Relaxed point defects in SbITe6Mg8 (Pmn21)

Each is one defect in a periodic cell, named by the atoms that it adds and removes. Nearby atoms may have rearranged, and its site needn't be the most stable one. Unless it was free, the lattice is the bulk crystal's, which may come from another functional.

One interstitial I atom (I5Mg32Sb4Te24, charge -1), loosely relaxed in r2SCAN+rVV10:
65
Lattice="-9.1164 0 7.4589 -9.1164 0 -7.4589 0 -15.9562 0" pbc="T T T"
Sb -8.887 -14.626 -7.255
Mg -11.486 -2.828 -4.878
Mg -6.736 -10.702 -4.749
Mg -9.079 -6.683 -4.744
Mg -6.601 -2.598 -4.727
Mg -9.073 -14.402 -4.558
Mg -11.378 -10.52 -4.552
Te -8.996 -9.278 -3.794
Te -11.343 -5.382 -3.789
Te -6.853 -5.256 -3.843
Te -11.405 -13.154 -3.651
Te -13.679 -9.205 -3.694
I -9.156 -1.367 -3.732
Sb -4.559 -1.138 -3.709
Te -6.973 -13.126 -3.286
Mg -13.674 -1.99 -1.452
Mg -6.818 -5.267 -1.058
Mg -2.302 -5.266 -1.059
I -13.66 -15.219 -0.956
Mg -8.942 -9.2 -1.021
Mg -16.009 -5.383 -0.988
Mg -11.346 -5.388 -0.989
Mg -4.559 -1.363 -0.966
Mg -13.679 -9.233 -0.899
Mg -4.561 -9.248 -0.949
Mg -15.929 -13.137 -0.794
Mg -11.409 -13.138 -0.799
Mg -9.226 -1.202 -0.764
Mg -7.161 -13.197 -0.543
Mg -1.956 -13.192 -0.547
Te -6.931 -2.646 -0.17
Te -2.186 -2.645 -0.17
Te -16.118 -10.365 -0.104
Te -11.239 -10.365 -0.103
Te -9.036 -6.598 -0.069
Te -4.559 -6.576 -0.064
Te -0.084 -6.596 -0.069
Te -15.96 -2.781 -0.054
Te -11.388 -2.786 -0.057
Te -13.678 -6.587 -0.043
Te -6.78 -10.517 0.126
Te -2.342 -10.515 0.124
Sb -9.344 -14.631 0.212
I -4.558 -14.535 0.164
I -13.683 -12.671 1.337
Mg -6.752 -2.828 2.58
Mg -11.505 -10.699 2.711
Mg -9.158 -6.684 2.715
Mg -4.561 -6.616 2.743
Mg -11.635 -2.599 2.728
Mg -13.677 -6.599 2.752
Mg -9.167 -14.402 2.909
Mg -6.862 -10.525 2.908
Sb -4.561 -1.505 3.331
Mg -4.558 -14.741 3.44
Mg -13.682 -14.407 3.506
Te -11.383 -5.257 3.616
Te -9.242 -9.279 3.665
Te -13.68 -9.212 3.718
Te -6.895 -5.381 3.671
I -9.082 -1.368 3.727
Te -6.829 -13.159 3.811
Te -11.273 -13.126 4.171
Mg -9.297 -9.197 6.438
Mg -9.007 -1.2 6.697

One interstitial I atom (I5Mg32Sb4Te24, charge +2, atomic moments summing to 0.4 μB), relaxed in r2SCAN+rVV10:
65
Lattice="-9.1164 0 7.4589 -9.1164 0 -7.4589 0 -15.9562 0" pbc="T T T"
Mg -9.169 -14.511 -5.029
Mg -11.387 -10.481 -4.898
Mg -6.852 -10.629 -4.8
Mg -11.648 -2.806 -4.787
Mg -6.539 -2.833 -4.806
Mg -9.078 -6.653 -4.726
I -9.079 -1.42 -4.37
Te -11.48 -13.168 -4.17
Te -6.955 -13.274 -3.854
Te -9.102 -9.309 -3.867
Te -11.35 -5.364 -3.765
Te -6.81 -5.378 -3.754
Sb -13.595 -1.239 -3.726
Mg -11.599 -13.136 -1.425
I -9.685 -15.191 -1.346
Mg -2.28 -13.143 -1.117
Mg -9.08 -9.298 -1.087
Mg -4.557 -9.23 -1.131
Mg -4.607 -1.551 -1.103
Mg -7.211 -13.199 -1.048
Mg -13.578 -9.299 -1.031
Mg -15.902 -5.471 -1.03
Mg -2.253 -5.481 -1.003
Mg -11.323 -5.329 -0.971
Mg -6.852 -5.306 -0.959
Mg -13.56 -1.54 -1.037
Mg -16.164 -13.24 -0.943
I -4.677 -14.593 -0.226
Te -11.318 -10.738 -0.159
Te -6.787 -10.616 -0.177
Te -2.289 -10.558 -0.211
I -13.719 -14.586 -0.099
Te -15.883 -10.642 -0.146
Te -13.592 -6.695 -0.074
Te -9.087 -6.708 -0.094
Te -4.58 -6.668 -0.061
Te -15.833 -2.835 -0.123
Te -2.366 -2.848 -0.102
Te -6.891 -2.651 0.033
Te -11.294 -2.707 0.068
Mg -9.087 -1.188 0.801
Sb -8.354 -14.279 1.418
Mg -6.816 -10.509 2.603
Mg -4.557 -14.734 2.691
Mg -11.346 -10.631 2.653
Mg -13.687 -6.73 2.718
Mg -9.089 -6.708 2.681
Mg -4.492 -6.699 2.735
Mg -11.762 -2.933 2.796
Mg -6.415 -2.874 2.783
Mg -13.747 -14.661 2.941
Te -11.403 -13.295 3.533
Te -6.761 -13.204 3.622
Te -13.659 -9.387 3.553
Te -9.095 -9.341 3.606
Te -4.538 -9.333 3.639
Te -11.38 -5.511 3.681
Te -6.805 -5.463 3.653
Sb -13.697 -1.274 3.673
I -9.118 -1.798 3.756
Mg -9.208 -14.922 4.278
Mg -9.06 -9.307 6.398
Sb -9.255 -14.735 7.095
Te -9.067 -6.717 7.399
Mg -9.104 -1.512 7.437

One interstitial Te atom (I4Mg32Sb4Te25, charge -2), relaxed in r2SCAN+rVV10:
65
Lattice="-9.1164 0 7.4589 -9.1164 0 -7.4589 0 -15.9562 0" pbc="T T T"
Sb -8.917 -14.627 -7.272
Mg -6.631 -10.749 -4.919
Mg -11.535 -2.799 -4.795
Mg -9.082 -6.714 -4.731
Mg -6.574 -2.63 -4.718
Mg -9.114 -14.373 -4.567
Mg -11.355 -10.584 -4.485
Te -8.925 -9.328 -3.856
Te -11.353 -5.398 -3.768
Te -6.85 -5.276 -3.809
Te -4.558 -9.218 -3.695
I -9.143 -1.384 -3.71
Sb -4.558 -1.102 -3.727
Te -13.675 -9.272 -3.641
Te -11.447 -13.22 -3.532
Te -6.883 -13.191 -3.444
Mg -13.677 -2.038 -1.293
Mg -8.76 -9.155 -1.093
Mg -15.998 -5.518 -0.961
Mg -11.353 -5.519 -0.96
Mg -6.777 -5.227 -1.019
Mg -2.338 -5.227 -1.019
Mg -4.559 -1.326 -1.002
Mg -4.559 -9.292 -0.915
Mg -13.676 -9.499 -0.794
Mg -7.196 -13.205 -0.723
Mg -1.931 -13.204 -0.722
Mg -15.867 -13.099 -0.651
Mg -11.483 -13.099 -0.652
Mg -9.239 -1.224 -0.731
I -13.676 -15.485 -0.343
Te -16.311 -10.275 -0.201
Te -11.039 -10.273 -0.203
Te -8.969 -6.59 -0.055
Te -0.148 -6.592 -0.055
Te -6.891 -2.613 -0.102
Te -2.227 -2.613 -0.101
Te -13.676 -6.745 -0.015
Te -4.558 -6.605 -0.021
Te -16.02 -2.917 -0.026
Te -11.333 -2.918 -0.027
I -4.563 -14.525 0.137
Sb -9.321 -14.63 0.192
Te -6.745 -10.595 0.16
Te -2.375 -10.594 0.161
Te -13.675 -12.328 1.021
Mg -11.603 -10.748 2.539
Mg -9.15 -6.714 2.729
Mg -6.699 -2.799 2.663
Mg -11.659 -2.63 2.741
Mg -4.558 -6.688 2.794
Mg -13.675 -6.633 2.778
Mg -13.674 -14.438 2.857
Mg -9.122 -14.375 2.896
Mg -6.879 -10.584 2.972
Mg -4.561 -14.683 3.148
Sb -4.559 -1.428 3.518
Te -9.308 -9.328 3.603
Te -11.382 -5.276 3.65
Te -6.879 -5.398 3.691
I -9.09 -1.385 3.748
Te -6.789 -13.219 3.928
Te -11.352 -13.188 4.016
Mg -9.474 -9.158 6.366
Mg -8.997 -1.222 6.728

One interstitial Te atom (I4Mg32Sb4Te25, charge -1, atomic moments summing to 0.5 μB), relaxed in r2SCAN+rVV10:
65
Lattice="-9.1164 0 7.4589 -9.1164 0 -7.4589 0 -15.9562 0" pbc="T T T"
Sb -8.915 -14.606 -7.294
Mg -6.674 -10.778 -4.844
Mg -9.075 -6.731 -4.703
Mg -11.423 -2.803 -4.725
Mg -6.597 -2.68 -4.699
Mg -9.081 -14.343 -4.597
Mg -11.366 -10.53 -4.551
Te -8.954 -9.336 -3.81
Te -6.854 -5.304 -3.771
Te -13.676 -9.22 -3.693
Te -11.342 -5.4 -3.749
I -9.113 -1.353 -3.691
Te -11.408 -13.153 -3.619
Te -6.886 -13.182 -3.39
Mg -13.674 -2.224 -1.257
I -13.664 -15.462 -1.132
Mg -4.559 -9.276 -0.962
Mg -8.87 -9.182 -1.043
Mg -6.79 -5.228 -0.982
Mg -2.329 -5.229 -0.983
Mg -4.558 -1.342 -1.015
Mg -13.675 -9.278 -0.889
Mg -16.038 -5.477 -0.949
Mg -11.314 -5.482 -0.949
Mg -15.947 -13.048 -0.755
Mg -11.398 -13.048 -0.754
Mg -7.149 -13.2 -0.655
Mg -1.969 -13.198 -0.657
Mg -9.184 -1.197 -0.718
Te -16.164 -10.273 -0.121
Te -11.186 -10.272 -0.122
Te -13.677 -6.61 -0.009
Te -8.979 -6.606 -0.022
Te -4.56 -6.605 -0.036
Te -0.139 -6.604 -0.023
Te -16.053 -2.871 -0.014
Te -11.295 -2.875 -0.017
Te -6.87 -2.612 -0.038
Te -2.246 -2.612 -0.038
Te -6.761 -10.554 0.121
Te -2.357 -10.554 0.12
Sb -9.316 -14.609 0.171
I -4.559 -14.547 0.168
Te -13.674 -12.87 0.919
Mg -11.565 -10.78 2.613
Mg -6.811 -2.803 2.734
Mg -9.161 -6.734 2.757
Mg -13.678 -6.647 2.791
Mg -4.56 -6.636 2.765
Mg -11.638 -2.682 2.757
Mg -9.157 -14.344 2.867
Mg -6.871 -10.53 2.91
Mg -13.677 -14.474 3.128
Mg -4.559 -14.658 3.272
Sb -4.559 -1.472 3.487
Te -13.677 -9.272 3.704
Te -9.284 -9.339 3.65
Te -6.894 -5.401 3.71
Te -11.384 -5.306 3.686
Sb -13.674 -1.178 3.713
Te -6.827 -13.154 3.841
I -9.122 -1.355 3.768
Te -11.353 -13.182 4.07
Mg -9.363 -9.182 6.417
Mg -9.05 -1.197 6.741

One interstitial Sb atom (I4Mg32Sb5Te24, charge +1), relaxed in r2SCAN+rVV10:
65
Lattice="-9.1164 0 7.4589 -9.1164 0 -7.4589 0 -15.9562 0" pbc="T T T"
Mg -8.97 -14.556 -4.836
Mg -11.309 -10.619 -4.659
Mg -6.758 -10.595 -4.664
Mg -9.066 -6.686 -4.711
Mg -11.836 -2.706 -4.687
Mg -7.003 -2.875 -4.197
Te -11.261 -13.276 -3.808
Te -6.733 -13.251 -3.765
Te -11.311 -5.3 -3.794
Te -13.57 -9.281 -3.724
Te -9.041 -9.295 -3.737
Te -6.782 -5.527 -3.593
I -9.399 -1.35 -3.594
Mg -4.892 -1.389 -1.146
Mg -15.982 -13.16 -0.991
Mg -6.914 -13.229 -0.974
Mg -10.886 -13.074 -1.043
Mg -4.461 -9.312 -0.968
Mg -15.9 -5.455 -0.996
Mg -11.372 -5.349 -1.005
Mg -1.967 -13.238 -0.943
Mg -13.597 -9.292 -0.938
Mg -8.999 -9.242 -0.942
Mg -2.306 -5.319 -0.891
Mg -13.748 -1.202 -0.865
Mg -6.805 -5.441 -0.815
Mg -9.311 -1.286 -0.683
Sb -18.054 -14.756 -0.119
Te -7.029 -2.752 -0.051
Te -2.66 -2.653 -0.065
Sb -8.969 -14.674 0.026
I -4.449 -14.612 -0.041
I -13.368 -14.129 -0.022
Te -2.217 -10.651 0.006
Te -15.884 -10.572 0.004
Te -6.732 -10.611 -0.04
Te -11.279 -10.524 -0.019
Te -13.627 -6.653 -0.004
Te -9.134 -6.645 0.036
Te -11.553 -2.739 -0.035
Te -4.508 -6.715 0.051
Te -16.825 -3.212 0.481
Sb -15.644 -0.706 1.189
Mg -8.981 -14.406 2.72
Mg -11.593 -2.851 2.706
Mg -6.733 -2.683 2.738
Mg -11.284 -10.599 2.765
Mg -6.727 -10.551 2.753
Mg -13.584 -6.685 2.796
Mg -9.065 -6.686 2.82
Mg -4.489 -6.656 2.838
Mg -13.526 -14.544 2.924
Mg -4.477 -14.649 3.006
Sb -13.74 -1.327 3.514
Te -6.7 -13.16 3.705
Te -13.569 -9.316 3.702
Te -9.015 -9.306 3.728
Te -6.804 -5.308 3.698
I -9.237 -1.392 3.71
Te -11.278 -13.222 3.754
Te -11.328 -5.37 3.775
Sb -4.744 -1.245 3.866
Mg -9.07 -9.328 6.515
Mg -9.447 -1.393 6.646
Te -9.121 -6.688 7.411

One interstitial Sb atom (I4Mg32Sb5Te24, charge +3), relaxed in r2SCAN+rVV10:
65
Lattice="-9.1164 0 7.4589 -9.1164 0 -7.4589 0 -15.9562 0" pbc="T T T"
Te -9.116 -6.644 -7.457
Sb -9.119 -14.647 -7.329
Sb -9.116 -12.194 -5.885
Mg -9.117 -6.623 -4.68
Mg -11.69 -2.816 -4.697
Mg -6.54 -2.817 -4.696
Mg -11.555 -10.406 -4.584
Mg -6.679 -10.407 -4.581
Mg -9.121 -14.949 -4.372
Te -11.369 -13.213 -3.885
Te -6.869 -13.215 -3.887
Te -9.117 -9.297 -3.754
Te -11.394 -5.385 -3.697
Te -6.838 -5.385 -3.698
I -9.114 -1.673 -3.704
Sb -13.617 -1.188 -3.735
Sb -4.614 -1.189 -3.731
Mg -16.049 -13.329 -1.093
Mg -2.189 -13.326 -1.089
Mg -13.611 -1.547 -1.057
Mg -4.62 -1.546 -1.053
Mg -11.167 -13.201 -1.023
Mg -7.076 -13.201 -1.023
Mg -9.118 -9.303 -0.918
Mg -13.616 -9.189 -0.928
Mg -4.617 -9.187 -0.922
Mg -11.4 -5.385 -0.905
Mg -6.834 -5.38 -0.906
Mg -15.97 -5.322 -0.942
Mg -2.264 -5.323 -0.942
Mg -9.118 -1.454 -0.727
Sb -9.122 -14.754 -0.211
I -13.64 -14.568 -0.123
I -4.597 -14.565 -0.126
Te -11.432 -10.63 -0.053
Te -6.804 -10.63 -0.054
Te -15.995 -10.674 -0.005
Te -2.239 -10.671 -0.005
Te -9.115 -6.697 -0.02
Te -15.938 -2.675 -0.005
Te -2.293 -2.677 -0.006
Te -13.713 -6.633 0.052
Te -4.523 -6.63 0.052
Te -11.395 -2.772 0.056
Te -6.839 -2.768 0.056
Mg -9.122 -14.451 2.502
Mg -11.334 -10.594 2.74
Mg -6.901 -10.596 2.739
Mg -13.629 -14.639 2.788
Mg -4.606 -14.638 2.786
Mg -13.622 -6.576 2.843
Mg -9.116 -6.594 2.76
Mg -4.612 -6.573 2.843
Mg -11.63 -2.657 2.826
Mg -6.603 -2.656 2.825
Te -11.385 -13.232 3.629
Te -6.853 -13.235 3.624
Te -9.117 -9.244 3.68
Te -11.349 -5.265 3.743
Te -6.885 -5.262 3.744
I -9.116 -1.244 3.748
Te -13.525 -9.229 3.77
Te -4.71 -9.227 3.766
Mg -9.117 -9.193 6.433
Mg -9.115 -1.474 6.625

One interstitial Sb atom (I4Mg32Sb5Te24, charge -1), relaxed in r2SCAN+rVV10:
65
Lattice="-9.1164 0 7.4589 -9.1164 0 -7.4589 0 -15.9562 0" pbc="T T T"
Sb -9.317 -14.681 -7.187
Mg -6.216 -2.909 -4.991
Mg -11.461 -2.775 -4.873
Mg -11.551 -10.221 -4.816
Mg -6.961 -10.659 -4.705
Mg -9.043 -6.605 -4.654
I -8.782 -1.918 -4.546
Mg -9.595 -14.473 -4.396
Sb -13.463 -1.214 -3.874
Te -11.775 -12.711 -3.811
Te -4.651 -9.369 -3.784
Te -9.165 -9.233 -3.752
Te -6.704 -5.393 -3.775
Te -7.062 -13.258 -3.727
Te -11.362 -5.336 -3.735
Sb -10.678 -15.871 -2.099
Mg -11.374 -13.297 -1.072
Mg -13.063 -1.301 -1.125
Mg -7.041 -13.233 -0.986
Mg -13.683 -9.357 -0.975
Mg -4.612 -9.283 -1
Mg -15.831 -5.305 -0.988
Mg -6.76 -5.336 -0.985
Mg -4.532 -1.471 -1.018
Mg -16.396 -13.289 -0.862
Mg -2.164 -13.244 -0.888
Mg -9.142 -9.382 -0.949
Mg -2.205 -5.471 -0.932
Mg -11.329 -5.428 -0.929
Mg -9.174 -1.479 -0.442
Te -15.535 -2.648 -0.293
Te -2.225 -2.813 -0.193
Te -2.306 -10.533 -0.115
Te -9.016 -6.733 -0.078
Mg -18.031 -1.39 -0.119
I -4.645 -14.568 0.013
Te -11.433 -10.667 -0.003
Te -15.983 -10.639 -0.041
Te -6.825 -10.644 0.005
Te -13.624 -6.737 -0.042
Te -4.528 -6.683 0.002
Te -18.097 -6.638 0.006
Te -6.782 -2.742 0.029
Sb -9.116 -14.608 0.115
I -13.879 -14.469 0.092
Te -11.346 -3.002 0.358
Mg -9.066 -6.684 2.709
Mg -9.384 -14.6 2.843
Mg -6.91 -10.689 2.808
Mg -11.447 -10.633 2.789
Mg -13.607 -6.758 2.751
Mg -4.592 -6.537 2.796
Mg -6.557 -2.626 2.823
Mg -13.879 -14.621 2.994
Mg -4.632 -14.524 3.023
Mg -11.472 -2.766 3.107
Te -9.161 -9.299 3.686
Te -4.757 -9.139 3.708
Te -6.883 -5.259 3.684
Te -7.054 -13.317 3.769
Te -11.593 -13.224 3.795
Te -11.338 -5.485 3.759
Sb -13.612 -1.24 3.752
I -9.007 -1.362 3.871
Mg -9.096 -9.254 6.483

One interstitial Sb atom (I4Mg32Sb5Te24, charge -3), relaxed in r2SCAN+rVV10:
65
Lattice="-9.1164 0 7.4589 -9.1164 0 -7.4589 0 -15.9562 0" pbc="T T T"
Sb -8.906 -14.622 -7.277
Mg -6.536 -10.764 -5.03
Mg -11.546 -2.782 -4.785
Mg -9.077 -6.703 -4.736
Mg -6.554 -2.589 -4.728
Mg -9.09 -14.312 -4.577
Mg -11.331 -10.544 -4.41
Te -8.855 -9.308 -3.885
Te -11.356 -5.391 -3.762
Te -6.844 -5.24 -3.812
I -9.146 -1.376 -3.714
Te -13.676 -9.272 -3.565
Te -4.559 -9.177 -3.645
Te -11.433 -13.208 -3.528
Te -6.874 -13.149 -3.424
Mg -13.676 -2.018 -1.266
Mg -8.649 -9.107 -1.128
Mg -6.762 -5.192 -1.022
Mg -2.357 -5.191 -1.02
Mg -4.561 -1.27 -1.038
Mg -4.559 -9.281 -0.885
Mg -15.976 -5.559 -0.947
Mg -11.379 -5.564 -0.947
Mg -7.214 -13.167 -0.71
Mg -1.907 -13.167 -0.711
Mg -13.679 -9.733 -0.681
Mg -9.245 -1.218 -0.732
Mg -15.888 -13.003 -0.634
Mg -11.463 -13.007 -0.632
I -13.668 -15.499 -0.293
Te -16.443 -10.206 -0.254
Te -10.912 -10.203 -0.259
Te -8.944 -6.551 -0.06
Te -0.174 -6.552 -0.06
Te -6.874 -2.58 -0.101
Te -2.247 -2.578 -0.099
Te -13.678 -6.839 -0.015
Te -4.559 -6.581 0.004
Te -16.025 -2.939 -0.032
Te -11.329 -2.944 -0.033
Sb -9.326 -14.624 0.185
I -4.561 -14.504 0.15
Te -6.718 -10.578 0.219
Te -2.403 -10.579 0.222
Sb -13.676 -12.212 0.888
Mg -11.701 -10.762 2.426
Mg -13.676 -14.314 2.743
Mg -9.16 -6.704 2.724
Mg -6.692 -2.784 2.671
Mg -11.682 -2.59 2.73
Mg -4.561 -6.708 2.824
Mg -13.677 -6.627 2.773
Mg -9.148 -14.314 2.886
Mg -6.905 -10.543 3.046
Mg -4.561 -14.65 3.165
Sb -4.562 -1.403 3.54
Te -9.379 -9.309 3.576
Te -11.393 -5.241 3.649
Te -6.881 -5.391 3.697
I -9.091 -1.377 3.745
Sb -13.675 -1.008 3.698
Te -6.803 -13.204 3.933
Te -11.364 -13.147 4.035
Mg -9.589 -9.111 6.333
Mg -8.994 -1.216 6.727

One interstitial Sb atom (I4Mg32Sb5Te24, charge +2, atomic moments summing to 0.4 μB), relaxed in r2SCAN+rVV10:
65
Lattice="-9.1164 0 7.4589 -9.1164 0 -7.4589 0 -15.9562 0" pbc="T T T"
Mg -11.836 -2.695 -4.755
Mg -9.002 -14.469 -4.687
Mg -9.108 -6.698 -4.693
Mg -11.313 -10.58 -4.646
Mg -6.757 -10.538 -4.644
Mg -7.057 -2.948 -4.212
Te -11.308 -13.239 -3.787
Te -11.329 -5.261 -3.8
Te -6.722 -13.189 -3.741
Te -13.569 -9.264 -3.698
Te -9.051 -9.291 -3.699
Te -6.797 -5.569 -3.598
I -9.38 -1.321 -3.643
Mg -4.967 -1.363 -1.136
Mg -13.503 -1.11 -1.071
Mg -6.889 -13.178 -0.955
Mg -15.901 -13.125 -0.978
Mg -10.832 -13.066 -1.036
Mg -15.931 -5.517 -0.992
Mg -11.396 -5.358 -1.015
Mg -1.883 -13.294 -0.858
Mg -13.575 -9.291 -0.915
Mg -4.44 -9.344 -0.946
Mg -9.018 -9.249 -0.902
Mg -2.344 -5.328 -0.911
Mg -6.82 -5.504 -0.82
Mg -9.27 -1.314 -0.705
I -4.406 -14.602 -0.058
Te -7.038 -2.811 -0.062
Te -2.703 -2.633 -0.139
Sb -17.85 -14.871 0.016
Sb -8.918 -14.698 -0.014
I -13.318 -14.178 0.011
Te -2.177 -10.699 0.023
Te -15.873 -10.558 0.026
Te -11.282 -10.56 0.028
Te -6.731 -10.588 0
Te -13.639 -6.653 0.012
Te -0.052 -6.694 -0.029
Te -9.17 -6.647 0.045
Te -11.529 -2.735 -0.038
Te -4.512 -6.743 0.062
Te -16.889 -3.255 0.472
Sb -15.558 -0.81 0.916
Mg -8.954 -14.415 2.674
Mg -11.708 -2.807 2.701
Mg -6.787 -2.713 2.73
Mg -11.265 -10.633 2.818
Mg -6.734 -10.515 2.788
Mg -13.582 -6.705 2.806
Mg -9.105 -6.663 2.824
Mg -4.503 -6.643 2.846
Mg -4.508 -14.596 2.957
Mg -13.521 -14.481 2.979
Sb -13.906 -1.265 3.473
Te -6.72 -13.14 3.725
Te -13.543 -9.327 3.729
Te -9.03 -9.279 3.747
Te -6.828 -5.311 3.711
I -9.287 -1.378 3.688
Sb -4.767 -1.215 3.728
Te -11.211 -13.274 3.836
Te -11.365 -5.319 3.76
Mg -9.062 -9.326 6.523
Mg -9.478 -1.436 6.585

One interstitial Sb atom (I4Mg32Sb5Te24, charge -2, atomic moments summing to 0.4 μB), relaxed in r2SCAN+rVV10:
65
Lattice="-9.1164 0 7.4589 -9.1164 0 -7.4589 0 -15.9562 0" pbc="T T T"
Sb -9.215 -14.693 -7.269
Mg -11.496 -10.131 -4.798
Mg -6.937 -10.647 -4.647
Mg -9.084 -6.511 -4.65
Mg -11.471 -2.436 -4.566
I -8.593 -2.006 -4.552
Mg -9.52 -14.456 -4.516
Te -11.606 -12.627 -3.83
Te -6.668 -5.464 -3.786
Te -7.002 -13.263 -3.686
Te -9.12 -9.149 -3.73
Te -11.37 -5.187 -3.707
Sb -4.522 -1.265 -3.608
Sb -10.966 -0.107 -2.655
Mg -13.22 -1.365 -1.336
Mg -11.252 -13.532 -1.166
Mg -4.591 -9.279 -0.983
Mg -15.868 -5.36 -1.003
Mg -6.817 -5.384 -1.001
Mg -7.082 -13.292 -0.906
Mg -13.627 -9.387 -0.948
Mg -9.172 -9.409 -0.926
Mg -11.362 -5.375 -0.915
Mg -2.248 -5.345 -0.902
Mg -4.591 -1.494 -0.902
Mg -16.261 -13.262 -0.817
Mg -2.147 -13.265 -0.842
Mg -9.347 -1.316 -0.729
Te -15.558 -2.728 -0.296
Te -7 -2.75 -0.167
Te -2.291 -10.535 -0.088
Te -9.085 -6.751 -0.054
Te -11.418 -10.8 -0.031
Te -15.967 -10.599 0.013
Te -6.817 -10.641 0.003
Te -13.628 -6.753 -0.034
Te -4.542 -6.659 0.005
Te -18.167 -6.625 0.002
Te -2.284 -2.747 0.032
Mg -18.029 -1.438 -0.021
I -13.798 -14.556 0.123
I -4.604 -14.56 0.065
Sb -9.119 -14.67 0.216
Te -11.423 -2.895 0.282
Mg -15.194 -2.999 2.445
Mg -6.96 -2.729 2.604
Mg -9.129 -6.723 2.736
Mg -11.403 -10.715 2.761
Mg -6.825 -10.639 2.811
Mg -13.564 -6.801 2.761
Mg -4.564 -6.444 2.802
Mg -9.135 -14.481 2.919
Mg -13.801 -14.651 3.042
Mg -11.496 -2.679 3.037
Mg -4.387 -14.595 3.23
Sb -4.826 -1.307 3.444
Te -13.692 -9.406 3.689
Te -9.141 -9.339 3.693
Te -4.699 -9.06 3.729
Te -6.941 -5.307 3.661
Te -11.491 -13.271 3.833
Te -11.354 -5.407 3.769
Te -6.81 -13.222 3.862
I -9.116 -1.336 3.928
Mg -9.096 -9.255 6.494

One interstitial Mg atom (I4Mg33Sb4Te24, charge +1, atomic moments summing to 0.3 μB), loosely relaxed in r2SCAN+rVV10:
65
Lattice="-9.1164 0 7.4589 -9.1164 0 -7.4589 0 -15.9562 0" pbc="T T T"
Mg -9.186 -14.4 -4.658
Mg -6.83 -10.576 -4.65
Mg -9.177 -6.715 -4.677
Mg -11.697 -2.744 -4.715
Mg -11.412 -10.554 -4.647
Mg -6.717 -2.918 -4.587
Sb -4.689 -1.236 -3.815
Te -11.465 -13.184 -3.721
Te -6.798 -13.217 -3.74
Te -9.119 -9.317 -3.693
Te -6.879 -5.484 -3.694
Te -11.407 -5.339 -3.745
I -9.217 -1.44 -3.734
Mg -13.666 -1.592 -1.096
Mg -4.632 -1.504 -1.077
Mg -16.118 -13.196 -0.958
Mg -11.093 -13.186 -0.957
Mg -15.988 -5.415 -0.96
Mg -11.419 -5.389 -0.953
Mg -6.995 -13.24 -0.946
Mg -2.021 -13.216 -0.897
Mg -13.673 -9.291 -0.932
Mg -9.108 -9.324 -0.894
Mg -4.555 -9.3 -0.927
Mg -6.868 -5.416 -0.898
Mg -2.324 -5.373 -0.945
Mg -9.169 -1.365 -0.791
Sb -9.07 -14.731 -0.038
I -13.597 -14.569 -0.02
I -4.499 -14.599 -0.032
Te -15.936 -10.609 0.017
Te -11.413 -10.612 0.026
Te -6.808 -10.634 0.008
Te -2.283 -10.618 0.023
Te -13.704 -6.664 0.005
Te -9.157 -6.695 0.011
Te -4.575 -6.683 0.025
Te -0.039 -6.67 -0.005
Te -11.418 -2.769 0.004
Te -6.894 -2.763 -0.048
Te -16.014 -2.735 0.029
Te -2.34 -2.729 -0.044
Sb -18.159 -14.739 0.055
Mg -15.925 -0.065 1.548
Mg -9.061 -14.455 2.658
Mg -6.698 -2.716 2.73
Mg -11.363 -10.579 2.813
Mg -6.834 -10.575 2.801
Mg -13.668 -6.698 2.799
Mg -9.151 -6.654 2.796
Mg -4.595 -6.634 2.82
Mg -11.685 -2.731 2.772
Mg -4.583 -14.621 2.941
Mg -13.548 -14.536 3.048
Te -6.822 -13.205 3.736
Te -13.652 -9.311 3.743
Te -4.571 -9.258 3.741
Te -11.422 -5.33 3.725
Te -6.892 -5.312 3.72
I -9.189 -1.361 3.693
Sb -4.636 -1.25 3.692
Te -11.29 -13.202 3.781
Te -9.102 -9.268 3.752
Mg -9.114 -9.307 6.545
Mg -9.2 -1.367 6.613

I in place of one Sb atom (I5Mg32Sb3Te24, charge +1, atomic moments summing to 0.3 μB), relaxed in r2SCAN+rVV10:
64
Lattice="-9.1164 0 7.4589 -9.1164 0 -7.4589 0 -15.9562 0" pbc="T T T"
Te -9.121 -6.631 -7.453
Mg -11.407 -10.522 -4.651
Mg -9.119 -6.669 -4.661
Mg -11.649 -2.787 -4.656
Mg -6.596 -2.79 -4.652
Mg -6.823 -10.52 -4.649
Te -11.464 -13.179 -3.884
Te -6.769 -13.177 -3.883
I -9.122 -1.595 -3.826
Te -9.116 -9.284 -3.699
Te -11.399 -5.385 -3.718
Te -6.837 -5.389 -3.717
Sb -4.569 -1.257 -3.726
Mg -9.116 -14.586 -3.253
Mg -11.316 -13.175 -1.081
Mg -6.909 -13.173 -1.08
Mg -15.951 -13.114 -1.018
Mg -2.277 -13.117 -1.019
Mg -13.63 -1.565 -1.04
Mg -4.612 -1.563 -1.04
Mg -13.698 -9.261 -0.94
Mg -9.116 -9.332 -0.904
Mg -4.534 -9.258 -0.937
Mg -11.39 -5.389 -0.927
Mg -6.849 -5.392 -0.927
Mg -15.961 -5.326 -0.929
Mg -2.278 -5.321 -0.929
Mg -9.119 -1.398 -0.865
Sb -9.111 -14.673 -0.345
I -13.693 -14.623 -0.006
I -4.538 -14.625 -0.002
Te -15.985 -10.583 0.008
Te -11.444 -10.622 -0.008
Te -6.788 -10.621 -0.007
Te -2.247 -10.584 0.007
Te -9.12 -6.702 0.004
Te -13.693 -6.641 0.019
Te -4.544 -6.638 0.021
Te -11.357 -2.76 0.018
Te -6.883 -2.763 0.016
Te -15.965 -2.675 0.019
Te -2.272 -2.668 0.015
Mg -9.108 -14.459 2.459
Mg -11.398 -10.607 2.791
Mg -6.835 -10.6 2.792
Mg -9.119 -6.666 2.789
Mg -13.646 -6.645 2.816
Mg -4.588 -6.644 2.818
Mg -11.614 -2.731 2.799
Mg -6.632 -2.736 2.795
Mg -13.623 -14.63 2.987
Mg -4.611 -14.633 2.988
Te -11.332 -13.252 3.715
Te -6.893 -13.243 3.719
Te -13.641 -9.266 3.736
Te -9.118 -9.296 3.707
Te -4.588 -9.267 3.733
Te -11.365 -5.33 3.743
Te -6.871 -5.334 3.743
I -9.119 -1.34 3.711
Sb -4.565 -1.26 3.733
Mg -9.118 -9.234 6.489
Mg -9.116 -1.469 6.556
I -9.111 -14.65 7.419
